Relaxed structures from a DFT study of P on Ru's site at the basal ⟨a⟩ edge dislocation in Ru (P63/mmc)

They can include metastable forms and reference structures, such as a clean host or a free molecule. Learned potentials proposed many of the starting structures, and made any amorphous part.

The defect in the dipole's cell (PRu743), relaxed in PBEsol with the first 499 atoms held:
744
Lattice="41.8698 0 0 0.0729 25.5336 2.3305 0 0 9.3219" pbc="T T T"
Ru 9.901 5.577 0.554
Ru 15.733 1.311 0.733
Ru 7.262 1.406 0.698
Ru 10.095 1.443 0.69
Ru 12.938 1.419 0.696
Ru 16.022 5.474 0.738
Ru 13.245 5.621 0.669
Ru 26.88 0.746 0.822
Ru 29.653 0.678 0.839
Ru 24.102 0.865 0.804
Ru 21.319 1.009 0.784
Ru 18.534 1.159 0.763
Ru 26.981 4.971 0.786
Ru 24.264 5.072 0.781
Ru 21.541 5.201 0.775
Ru 18.815 5.339 0.767
Ru 8.628 3.496 1.405
Ru 11.547 3.532 1.365
Ru 31.076 15.544 1.428
Ru 28.512 15.559 1.446
Ru 20.036 3.173 1.536
Ru 17.249 3.324 1.504
Ru 14.428 3.473 1.461
Ru 25.691 7.139 1.548
Ru 28.376 7.061 1.546
Ru 28.44 11.312 1.517
Ru 25.809 11.398 1.529
Ru 23.187 11.537 1.545
Ru 25.926 15.669 1.498
Ru 23.345 15.846 1.531
Ru 28.304 2.821 1.577
Ru 25.554 2.906 1.566
Ru 22.799 3.031 1.552
Ru 23.013 7.254 1.551
Ru 20.35 7.39 1.56
Ru 17.712 7.539 1.58
Ru 15.136 7.723 1.636
Ru 20.576 11.691 1.563
Ru 17.971 11.848 1.583
Ru 15.368 11.998 1.605
Ru 7.533 12.089 1.621
Ru 10.146 12.115 1.636
Ru 12.755 12.094 1.623
Ru 20.738 16.004 1.55
Ru 18.112 16.15 1.561
Ru 4.835 16.262 1.568
Ru 7.493 16.35 1.574
Ru 15.468 16.273 1.569
Ru 10.153 16.38 1.577
Ru 12.812 16.356 1.575
Ru 12.62 7.874 1.74
Ru 10.159 7.818 1.769
Ru 11.422 5.6 2.842
Ru 8.68 5.588 2.918
Ru 28.592 17.646 2.932
Ru 31.086 17.719 2.886
Ru 33.555 17.657 2.933
Ru 8.665 1.425 3.028
Ru 11.523 1.447 3.008
Ru 14.332 1.374 3.049
Ru 28.467 13.443 3.032
Ru 26.085 17.808 3.018
Ru 36.075 17.835 3.034
Ru 25.491 0.802 3.143
Ru 22.711 0.936 3.125
Ru 19.927 1.083 3.104
Ru 17.135 1.235 3.081
Ru 28.34 4.937 3.118
Ru 25.622 5.018 3.114
Ru 22.904 5.135 3.109
Ru 20.179 5.269 3.102
Ru 17.424 5.408 3.087
Ru 14.637 5.551 3.055
Ru 28.409 9.181 3.082
Ru 25.753 9.265 3.088
Ru 23.11 9.389 3.096
Ru 20.483 9.535 3.108
Ru 17.877 9.694 3.126
Ru 25.853 13.541 3.052
Ru 23.251 13.691 3.074
Ru 20.646 13.848 3.094
Ru 18.035 14.002 3.112
Ru 15.413 14.139 3.127
Ru 7.516 14.218 3.138
Ru 12.781 14.225 3.141
Ru 10.149 14.255 3.145
Ru 23.505 17.998 3.076
Ru 38.666 18.003 3.083
Ru 20.871 18.149 3.099
Ru 41.309 18.143 3.099
Ru 2.106 18.274 3.105
Ru 18.208 18.285 3.106
Ru 4.784 18.389 3.108
Ru 15.529 18.399 3.109
Ru 7.47 18.469 3.11
Ru 10.157 18.503 3.111
Ru 12.845 18.476 3.11
Ru 23.964 22.217 3.147
Ru 21.185 22.365 3.122
Ru 1.918 22.499 3.104
Ru 18.419 22.509 3.104
Ru 4.67 22.621 3.091
Ru 15.664 22.633 3.09
Ru 7.418 22.709 3.08
Ru 10.166 22.745 3.076
Ru 12.916 22.717 3.08
Ru 28.269 0.706 3.165
Ru 15.295 9.866 3.158
Ru 7.577 9.971 3.202
Ru 10.145 9.992 3.228
Ru 12.716 9.982 3.209
Ru 26.804 22.048 3.212
Ru 35.439 22.073 3.187
Ru 29.651 22.044 3.258
Ru 32.563 22.01 3.283
Ru 10.095 3.496 3.707
Ru 12.965 3.523 3.729
Ru 15.847 3.402 3.819
Ru 29.798 15.538 3.765
Ru 32.359 15.541 3.765
Ru 27.219 15.601 3.803
Ru 24.638 15.758 3.849
Ru 6.004 24.78 3.836
Ru 14.339 24.794 3.835
Ru 8.776 24.852 3.818
Ru 11.563 24.857 3.816
Ru 26.929 2.857 3.902
Ru 24.178 2.965 3.89
Ru 21.42 3.101 3.875
Ru 18.645 3.248 3.851
Ru 27.032 7.095 3.877
Ru 24.351 7.192 3.88
Ru 21.679 7.32 3.885
Ru 19.028 7.463 3.896
Ru 16.419 7.627 3.931
Ru 27.124 11.348 3.852
Ru 24.496 11.463 3.868
Ru 21.881 11.614 3.884
Ru 19.273 11.769 3.903
Ru 16.671 11.926 3.925
Ru 14.065 12.057 3.946
Ru 22.046 15.927 3.871
Ru 19.427 16.079 3.886
Ru 3.511 16.205 3.895
Ru 16.792 16.215 3.895
Ru 6.163 16.311 3.901
Ru 14.141 16.321 3.902
Ru 8.823 16.374 3.906
Ru 11.482 16.376 3.906
Ru 25.163 20.055 3.914
Ru 37.018 20.067 3.911
Ru 22.414 20.2 3.89
Ru 39.795 20.197 3.889
Ru 0.649 20.329 3.881
Ru 19.677 20.339 3.882
Ru 3.369 20.455 3.876
Ru 16.955 20.466 3.876
Ru 6.086 20.557 3.871
Ru 8.803 20.618 3.868
Ru 11.521 20.618 3.868
Ru 14.239 20.567 3.871
Ru 25.485 24.225 3.919
Ru 22.684 24.381 3.895
Ru 19.899 24.53 3.872
Ru 17.116 24.674 3.852
Ru 13.884 7.835 4.021
Ru 8.841 12.116 3.961
Ru 11.449 12.112 3.962
Ru 34.244 19.921 3.964
Ru 28.156 19.956 4.011
Ru 28.278 24.123 3.964
Ru 31.118 24.094 3.968
Ru 8.9 7.882 4.086
Ru 11.399 7.853 4.086
Ru 30.942 19.965 4.109
Ru 10.269 5.571 5.209
Ru 29.826 17.681 5.232
Ru 32.326 17.655 5.23
Ru 13.051 5.58 5.301
Ru 27.34 17.704 5.299
Ru 34.816 17.721 5.333
Ru 21.319 1.009 5.445
Ru 18.533 1.158 5.423
Ru 15.732 1.314 5.398
Ru 7.263 1.408 5.362
Ru 10.099 1.441 5.35
Ru 12.938 1.415 5.354
Ru 26.981 4.971 5.446
Ru 24.264 5.072 5.442
Ru 21.542 5.2 5.436
Ru 18.805 5.34 5.428
Ru 16.055 5.485 5.403
Ru 27.08 9.217 5.416
Ru 24.429 9.324 5.422
Ru 21.794 9.461 5.431
Ru 19.177 9.613 5.447
Ru 29.773 13.424 5.356
Ru 27.157 13.481 5.372
Ru 24.552 13.614 5.393
Ru 21.949 13.77 5.415
Ru 19.341 13.926 5.434
Ru 24.804 17.913 5.388
Ru 37.364 17.922 5.394
Ru 22.193 18.076 5.422
Ru 39.986 18.074 5.423
Ru 0.77 18.21 5.434
Ru 19.542 18.219 5.433
Ru 3.444 18.335 5.437
Ru 16.87 18.346 5.438
Ru 6.126 18.435 5.439
Ru 14.188 18.442 5.44
Ru 8.813 18.493 5.441
Ru 11.502 18.498 5.441
Ru 0.54 22.431 5.442
Ru 19.799 22.439 5.442
Ru 3.295 22.563 5.428
Ru 17.041 22.574 5.428
Ru 6.044 22.671 5.416
Ru 8.793 22.734 5.408
Ru 11.54 22.739 5.406
Ru 14.29 22.681 5.415
Ru 26.879 0.745 5.482
Ru 29.655 0.68 5.501
Ru 24.102 0.865 5.465
Ru 16.585 9.782 5.469
Ru 14.003 9.938 5.516
Ru 16.725 14.076 5.45
Ru 6.198 14.183 5.463
Ru 8.833 14.246 5.474
Ru 14.098 14.19 5.466
Ru 11.465 14.251 5.474
Ru 25.371 22.137 5.498
Ru 36.843 22.145 5.501
Ru 22.573 22.291 5.466
Ru 8.864 9.995 5.552
Ru 11.425 9.997 5.553
Ru 28.251 22.013 5.587
Ru 31.119 22.04 5.611
Ru 33.997 21.997 5.553
Ru 8.654 3.524 6.037
Ru 11.563 3.492 6.06
Ru 14.411 3.491 6.104
Ru 31.078 15.544 6.089
Ru 28.507 15.555 6.109
Ru 10.173 24.868 6.145
Ru 28.303 2.821 6.237
Ru 25.555 2.905 6.227
Ru 22.8 3.03 6.213
Ru 20.034 3.174 6.195
Ru 17.253 3.323 6.17
Ru 25.691 7.139 6.209
Ru 28.375 7.061 6.207
Ru 23.013 7.254 6.212
Ru 20.35 7.39 6.219
Ru 17.717 7.541 6.242
Ru 28.44 11.312 6.177
Ru 25.809 11.4 6.19
Ru 23.187 11.538 6.206
Ru 20.576 11.691 6.224
Ru 17.971 11.849 6.244
Ru 25.928 15.674 6.16
Ru 23.345 15.846 6.192
Ru 20.739 16.005 6.21
Ru 18.112 16.15 6.222
Ru 4.835 16.262 6.229
Ru 7.493 16.349 6.235
Ru 15.468 16.273 6.23
Ru 10.152 16.38 6.238
Ru 12.812 16.356 6.235
Ru 23.795 20.131 6.23
Ru 38.414 20.13 6.224
Ru 21.04 20.27 6.215
Ru 41.158 20.264 6.215
Ru 2.01 20.394 6.209
Ru 18.316 20.404 6.209
Ru 4.727 20.509 6.204
Ru 15.597 20.52 6.204
Ru 7.445 20.594 6.2
Ru 10.162 20.626 6.198
Ru 12.879 20.6 6.2
Ru 24.083 24.305 6.236
Ru 21.291 24.456 6.213
Ru 18.507 24.604 6.193
Ru 4.617 24.726 6.174
Ru 15.727 24.736 6.174
Ru 7.388 24.823 6.159
Ru 12.949 24.831 6.153
Ru 15.139 7.734 6.302
Ru 15.369 11.998 6.266
Ru 7.533 12.088 6.28
Ru 10.145 12.115 6.297
Ru 12.755 12.094 6.286
Ru 26.579 19.988 6.261
Ru 35.618 19.996 6.271
Ru 29.694 24.09 6.309
Ru 32.552 24.109 6.29
Ru 26.886 24.164 6.268
Ru 10.139 7.82 6.431
Ru 12.633 7.89 6.387
Ru 32.526 19.946 6.404
Ru 29.79 19.934 6.478
Ru 8.727 5.606 7.514
Ru 31.066 17.72 7.548
Ru 11.46 5.591 7.553
Ru 33.562 17.645 7.607
Ru 28.604 17.662 7.579
Ru 17.135 1.237 7.741
Ru 8.673 1.441 7.674
Ru 11.529 1.432 7.689
Ru 14.325 1.382 7.705
Ru 14.614 5.551 7.693
Ru 28.409 9.181 7.743
Ru 25.753 9.266 7.749
Ru 28.466 13.443 7.695
Ru 25.854 13.541 7.713
Ru 23.251 13.691 7.735
Ru 26.087 17.817 7.684
Ru 36.074 17.832 7.694
Ru 23.509 18.001 7.739
Ru 38.669 18.001 7.742
Ru 7.418 22.709 7.742
Ru 10.167 22.744 7.737
Ru 12.915 22.716 7.74
Ru 28.265 0.705 7.822
Ru 25.493 0.8 7.807
Ru 22.712 0.935 7.785
Ru 19.926 1.083 7.765
Ru 28.34 4.937 7.779
Ru 25.622 5.018 7.775
Ru 22.904 5.135 7.77
Ru 20.178 5.269 7.763
Ru 17.427 5.41 7.752
Ru 23.109 9.389 7.757
Ru 20.483 9.535 7.768
Ru 17.878 9.694 7.788
Ru 15.296 9.871 7.82
Ru 20.646 13.849 7.755
Ru 18.035 14.002 7.772
Ru 15.413 14.14 7.789
Ru 7.516 14.219 7.8
Ru 12.781 14.225 7.801
Ru 10.149 14.255 7.806
Ru 20.871 18.149 7.758
Ru 41.309 18.143 7.761
Ru 2.105 18.275 7.767
Ru 18.207 18.285 7.767
Ru 4.785 18.389 7.769
Ru 15.53 18.399 7.77
Ru 7.469 18.47 7.771
Ru 10.158 18.503 7.772
Ru 12.845 18.476 7.771
Ru 23.968 22.215 7.813
Ru 21.182 22.366 7.782
Ru 1.919 22.499 7.765
Ru 18.419 22.508 7.765
Ru 4.671 22.622 7.751
Ru 15.664 22.633 7.752
Ru 7.572 9.978 7.861
Ru 10.147 9.992 7.889
Ru 12.711 9.979 7.872
Ru 32.588 22.04 7.914
Ru 26.789 22.065 7.855
Ru 35.429 22.061 7.863
Ru 29.669 22.006 7.952
Ru 7.233 3.523 8.403
Ru 10.09 3.501 8.373
Ru 12.978 3.547 8.415
Ru 29.799 15.545 8.422
Ru 32.359 15.534 8.429
Ru 21.419 3.101 8.536
Ru 18.647 3.249 8.515
Ru 15.836 3.402 8.469
Ru 27.032 7.094 8.539
Ru 24.351 7.193 8.541
Ru 21.679 7.32 8.545
Ru 27.124 11.346 8.514
Ru 24.496 11.464 8.529
Ru 21.881 11.613 8.545
Ru 27.218 15.601 8.463
Ru 24.641 15.761 8.508
Ru 22.045 15.927 8.533
Ru 19.428 16.078 8.547
Ru 39.789 20.197 8.549
Ru 0.649 20.33 8.542
Ru 19.678 20.338 8.543
Ru 3.37 20.455 8.537
Ru 16.956 20.466 8.537
Ru 6.086 20.557 8.532
Ru 8.803 20.615 8.529
Ru 11.521 20.622 8.529
Ru 14.238 20.566 8.532
Ru 19.899 24.531 8.533
Ru 17.116 24.675 8.513
Ru 6.003 24.781 8.498
Ru 8.778 24.85 8.479
Ru 14.338 24.793 8.495
Ru 11.565 24.858 8.479
Ru 26.929 2.857 8.563
Ru 24.178 2.964 8.551
Ru 19.03 7.463 8.559
Ru 16.42 7.631 8.595
Ru 19.273 11.769 8.564
Ru 16.671 11.928 8.587
Ru 8.841 12.112 8.62
Ru 11.449 12.118 8.625
Ru 14.064 12.053 8.607
Ru 3.511 16.204 8.556
Ru 16.792 16.216 8.557
Ru 6.163 16.312 8.562
Ru 14.141 16.32 8.564
Ru 8.823 16.373 8.567
Ru 11.483 16.377 8.567
Ru 27.972 19.916 8.646
Ru 34.109 19.956 8.64
Ru 25.195 20.064 8.578
Ru 37.046 20.061 8.569
Ru 22.405 20.2 8.551
Ru 28.279 24.119 8.621
Ru 31.122 24.092 8.628
Ru 25.484 24.228 8.584
Ru 22.684 24.38 8.554
Ru 13.888 7.837 8.66
Ru 8.905 7.877 8.739
Ru 11.405 7.865 8.753
Ru 31.312 19.96 8.766
Ru 29.821 17.669 9.887
Ru 32.321 17.66 9.899
Ru 29.773 13.418 10.015
Ru 27.158 13.485 10.033
Ru 27.336 17.702 9.981
Ru 34.813 17.72 9.978
Ru 24.803 17.91 10.046
Ru 27.08 9.218 10.076
Ru 24.429 9.323 10.083
Ru 21.794 9.461 10.093
Ru 19.177 9.613 10.107
Ru 16.581 9.779 10.133
Ru 24.551 13.611 10.053
Ru 21.949 13.771 10.076
Ru 19.341 13.926 10.095
Ru 16.725 14.075 10.112
Ru 6.198 14.181 10.124
Ru 8.833 14.248 10.134
Ru 11.465 14.249 10.136
Ru 14.098 14.192 10.126
Ru 37.364 17.924 10.055
Ru 22.192 18.076 10.081
Ru 39.985 18.074 10.086
Ru 0.77 18.21 10.094
Ru 19.542 18.219 10.095
Ru 3.444 18.335 10.098
Ru 16.87 18.346 10.099
Ru 6.126 18.434 10.101
Ru 14.188 18.444 10.101
Ru 8.813 18.495 10.102
Ru 11.502 18.497 10.102
Ru 22.571 22.291 10.124
Ru 0.54 22.431 10.102
Ru 19.8 22.439 10.104
Ru 3.295 22.563 10.089
Ru 17.041 22.575 10.089
Ru 6.044 22.671 10.077
Ru 8.793 22.735 10.068
Ru 11.541 22.739 10.069
Ru 14.289 22.68 10.076
Ru 14.004 9.938 10.177
Ru 8.863 10.001 10.21
Ru 11.424 9.991 10.218
Ru 28.238 21.991 10.223
Ru 33.982 22.011 10.238
Ru 25.381 22.137 10.17
Ru 36.852 22.145 10.153
Ru 31.124 22.035 10.268
Ru 4.617 24.724 10.837
Ru 15.725 24.739 10.833
Ru 7.392 24.823 10.816
Ru 12.953 24.833 10.817
Ru 10.167 24.869 10.807
Ru 26.602 19.988 10.945
Ru 35.639 19.993 10.914
Ru 23.791 20.129 10.887
Ru 38.411 20.131 10.888
Ru 21.041 20.27 10.877
Ru 41.159 20.264 10.876
Ru 2.01 20.394 10.87
Ru 18.316 20.404 10.87
Ru 4.728 20.509 10.865
Ru 15.597 20.52 10.865
Ru 7.445 20.593 10.861
Ru 10.162 20.626 10.859
Ru 12.88 20.6 10.861
Ru 26.892 24.157 10.934
Ru 24.082 24.303 10.898
Ru 21.292 24.456 10.874
Ru 18.506 24.604 10.854
Ru 29.687 24.105 10.951
Ru 32.544 24.093 10.967
Ru 29.75 19.946 11.086
Ru 32.478 19.928 11.131
Ru 4.471 1.298 0.74
Ru 4.171 5.471 0.748
Ru 7.103 5.578 0.681
Ru 32.44 0.684 0.838
Ru 35.215 0.751 0.818
Ru 37.988 0.867 0.801
Ru 40.769 1.007 0.782
Ru 1.677 1.149 0.762
Ru 29.699 4.915 0.788
Ru 32.417 4.92 0.787
Ru 35.136 4.975 0.784
Ru 37.849 5.072 0.777
Ru 40.569 5.197 0.773
Ru 1.426 5.334 0.767
Ru 0.19 3.168 1.535
Ru 2.962 3.311 1.513
Ru 5.787 3.471 1.456
Ru 31.065 7.032 1.546
Ru 33.752 7.064 1.548
Ru 36.457 7.145 1.546
Ru 39.114 7.256 1.543
Ru 31.073 11.279 1.512
Ru 33.707 11.314 1.517
Ru 36.34 11.406 1.529
Ru 38.963 11.541 1.544
Ru 33.651 15.554 1.456
Ru 36.231 15.683 1.505
Ru 38.817 15.849 1.535
Ru 41.429 15.997 1.55
Ru 31.051 2.791 1.58
Ru 33.801 2.825 1.575
Ru 36.548 2.908 1.564
Ru 39.299 3.033 1.55
Ru 41.759 7.388 1.553
Ru 2.55 7.53 1.577
Ru 5.147 7.698 1.622
Ru 41.578 11.689 1.56
Ru 2.316 11.836 1.58
Ru 4.92 11.983 1.602
Ru 2.19 16.139 1.561
Ru 7.662 7.888 1.708
Ru 5.596 5.536 3.048
Ru 31.078 13.42 3.021
Ru 33.69 13.445 3.037
Ru 36.602 0.804 3.142
Ru 39.378 0.942 3.123
Ru 0.286 1.077 3.103
Ru 3.07 1.223 3.083
Ru 5.875 1.366 3.051
Ru 31.059 4.91 3.12
Ru 33.776 4.939 3.116
Ru 36.49 5.021 3.109
Ru 39.208 5.133 3.101
Ru 0.061 5.268 3.098
Ru 2.802 5.401 3.093
Ru 31.07 9.155 3.08
Ru 33.73 9.184 3.082
Ru 36.387 9.27 3.085
Ru 39.031 9.395 3.089
Ru 41.661 9.532 3.102
Ru 2.403 9.681 3.123
Ru 36.302 13.549 3.052
Ru 38.906 13.686 3.078
Ru 41.514 13.846 3.093
Ru 2.259 13.991 3.111
Ru 4.883 14.127 3.126
Ru 38.25 22.217 3.147
Ru 41.029 22.362 3.119
Ru 31.045 0.668 3.172
Ru 33.83 0.71 3.158
Ru 4.99 9.848 3.152
Ru 4.372 3.386 3.818
Ru 7.218 3.536 3.766
Ru 29.758 11.285 3.844
Ru 32.39 11.288 3.844
Ru 34.942 15.607 3.811
Ru 29.679 2.797 3.911
Ru 32.427 2.8 3.909
Ru 35.176 2.862 3.901
Ru 37.922 2.966 3.888
Ru 40.677 3.098 3.874
Ru 1.571 3.242 3.857
Ru 29.721 7.038 3.877
Ru 32.41 7.041 3.876
Ru 35.097 7.097 3.874
Ru 37.783 7.197 3.861
Ru 40.439 7.322 3.868
Ru 1.23 7.456 3.893
Ru 3.854 7.609 3.922
Ru 35.026 11.347 3.854
Ru 37.654 11.472 3.867
Ru 40.272 11.616 3.882
Ru 1.012 11.759 3.9
Ru 3.617 11.913 3.923
Ru 6.225 12.043 3.942
Ru 37.52 15.773 3.851
Ru 40.12 15.927 3.873
Ru 0.873 16.071 3.886
Ru 36.747 24.236 3.919
Ru 39.54 24.381 3.893
Ru 0.45 24.524 3.873
Ru 3.228 24.663 3.854
Ru 6.406 7.809 3.983
Ru 33.954 24.125 3.956
Ru 40.766 1.007 5.444
Ru 1.677 1.149 5.425
Ru 4.47 1.295 5.398
Ru 29.7 4.918 5.45
Ru 32.419 4.918 5.449
Ru 35.133 4.973 5.442
Ru 37.863 5.077 5.443
Ru 40.556 5.198 5.438
Ru 1.422 5.333 5.426
Ru 4.197 5.465 5.408
Ru 6.971 5.612 5.357
Ru 29.74 9.16 5.411
Ru 32.401 9.158 5.412
Ru 35.062 9.222 5.412
Ru 37.727 9.319 5.43
Ru 40.347 9.473 5.428
Ru 1.099 9.603 5.442
Ru 32.381 13.418 5.356
Ru 34.997 13.49 5.376
Ru 37.605 13.616 5.395
Ru 40.21 13.772 5.415
Ru 0.952 13.919 5.433
Ru 3.57 14.061 5.448
Ru 32.442 0.682 5.499
Ru 35.213 0.751 5.48
Ru 37.99 0.868 5.462
Ru 3.701 9.758 5.466
Ru 6.279 9.924 5.506
Ru 39.645 22.291 5.459
Ru 5.776 3.46 6.131
Ru 33.646 15.561 6.114
Ru 31.053 2.792 6.241
Ru 33.8 2.824 6.237
Ru 36.548 2.907 6.224
Ru 39.299 3.046 6.211
Ru 0.187 3.168 6.196
Ru 2.966 3.313 6.17
Ru 31.066 7.032 6.207
Ru 33.773 7.066 6.207
Ru 36.431 7.14 6.218
P 39.115 7.256 6.207
Ru 41.773 7.389 6.229
Ru 2.534 7.53 6.232
Ru 31.073 11.279 6.172
Ru 33.707 11.316 6.178
Ru 36.341 11.403 6.188
Ru 38.963 11.523 6.204
Ru 41.578 11.691 6.221
Ru 2.316 11.837 6.24
Ru 36.231 15.683 6.166
Ru 38.817 15.838 6.194
Ru 41.43 16 6.212
Ru 2.19 16.138 6.222
Ru 38.146 24.306 6.234
Ru 40.93 24.451 6.213
Ru 1.839 24.594 6.194
Ru 5.143 7.695 6.281
Ru 4.92 11.983 6.263
Ru 35.341 24.166 6.267
Ru 7.669 7.877 6.381
Ru 3.072 1.223 7.744
Ru 5.871 1.363 7.714
Ru 5.576 5.539 7.726
Ru 31.069 9.155 7.74
Ru 33.73 9.186 7.744
Ru 36.384 9.272 7.749
Ru 39.03 9.395 7.744
Ru 31.076 13.42 7.682
Ru 33.689 13.444 7.696
Ru 36.303 13.539 7.714
Ru 38.906 13.694 7.735
Ru 31.051 0.667 7.832
Ru 33.826 0.711 7.823
Ru 36.603 0.814 7.8
Ru 39.378 0.937 7.783
Ru 0.284 1.084 7.763
Ru 31.058 4.91 7.78
Ru 33.776 4.938 7.779
Ru 36.488 5.018 7.774
Ru 39.209 5.14 7.753
Ru 0.062 5.265 7.764
Ru 2.805 5.4 7.753
Ru 41.664 9.534 7.768
Ru 2.403 9.684 7.784
Ru 4.991 9.845 7.812
Ru 41.513 13.837 7.755
Ru 2.259 13.99 7.772
Ru 4.883 14.127 7.787
Ru 38.255 22.219 7.804
Ru 41.027 22.359 7.781
Ru 37.924 2.966 8.546
Ru 40.676 3.099 8.534
Ru 1.574 3.242 8.515
Ru 4.364 3.387 8.487
Ru 29.72 7.039 8.537
Ru 32.408 7.039 8.535
Ru 35.094 7.098 8.539
Ru 37.761 7.195 8.537
Ru 40.464 7.324 8.547
Ru 29.757 11.287 8.503
Ru 32.389 11.286 8.504
Ru 35.025 11.35 8.513
Ru 37.654 11.469 8.527
Ru 40.272 11.617 8.542
Ru 34.941 15.608 8.471
Ru 37.521 15.768 8.513
Ru 40.12 15.928 8.534
Ru 0.872 16.069 8.547
Ru 0.449 24.522 8.534
Ru 3.228 24.663 8.515
Ru 29.678 2.797 8.57
Ru 32.425 2.8 8.571
Ru 35.175 2.863 8.561
Ru 1.236 7.457 8.554
Ru 3.856 7.607 8.583
Ru 1.012 11.76 8.561
Ru 3.618 11.911 8.582
Ru 6.224 12.046 8.604
Ru 33.956 24.128 8.621
Ru 36.746 24.231 8.577
Ru 39.541 24.389 8.554
Ru 6.409 7.81 8.658
Ru 32.381 13.422 10.019
Ru 34.998 13.484 10.035
Ru 29.739 9.159 10.072
Ru 32.4 9.161 10.071
Ru 35.061 9.221 10.077
Ru 37.712 9.332 10.079
Ru 40.348 9.466 10.089
Ru 1.101 9.605 10.104
Ru 3.7 9.762 10.125
Ru 37.604 13.62 10.056
Ru 40.21 13.771 10.077
Ru 0.952 13.917 10.094
Ru 3.57 14.062 10.11
Ru 39.642 22.289 10.123
Ru 6.282 9.922 10.167
Ru 35.347 24.169 10.925
Ru 38.145 24.307 10.895
Ru 40.931 24.45 10.873
Ru 1.838 24.595 10.854
